Relaxed crystal structures

Li5Fe3O8 (F222), relaxed in r2SCAN+U:
{"group": "F222", "cell": {"a": 5.773, "b": 8.298, "c": 11.559}, "sites": [["Fe", "4a", 0, 0, 0], ["Fe", "8h", 0.25, 0.25, 0.1268], ["Li", "4b", 0, 0, 0.5], ["Li", "8g", 0, 0, 0.2544], ["Li", "8h", 0.25, 0.25, 0.6342], ["O", "8f", 0, 0.2433, 0], ["O", "16k", 0.2449, 0.0274, 0.1203], ["O", "8j", 0.015, 0.25, 0.25]]}

Li3Fe2O5 (C2/m), relaxed in r2SCAN+U:
{"group": "C2/m", "cell": {"a": 5.074, "b": 14.488, "c": 5.028, "beta": 109.95}, "sites": [["Fe", "4g", 0, 0.298, 0], ["Fe", "4h", 0, 0.4011, 0.5], ["Li", "4g", 0, 0.092, 0], ["Li", "2b", 0, 0.5, 0], ["Li", "2c", 0, 0, 0.5], ["Li", "4h", 0, 0.1969, 0.5], ["O", "8j", 0.2442, 0.3028, 0.7628], ["O", "8j", 0.2162, 0.3957, 0.2727], ["O", "4i", 0.2383, 0.5, 0.7333]]}

Li3Fe2O5 (C2/m), relaxed in PBE+U:
{"group": "C2/m", "cell": {"a": 5.301, "b": 14.308, "c": 5.271, "beta": 114.5}, "sites": [["Fe", "4g", 0, 0.2988, 0], ["Fe", "4h", 0, 0.401, 0.5], ["Li", "4g", 0, 0.0944, 0], ["Li", "2b", 0, 0.5, 0], ["Li", "2c", 0, 0, 0.5], ["Li", "4h", 0, 0.1978, 0.5], ["O", "8j", 0.2533, 0.2976, 0.7715], ["O", "8j", 0.2081, 0.3908, 0.2568], ["O", "4i", 0.2521, 0.5, 0.7252]]}
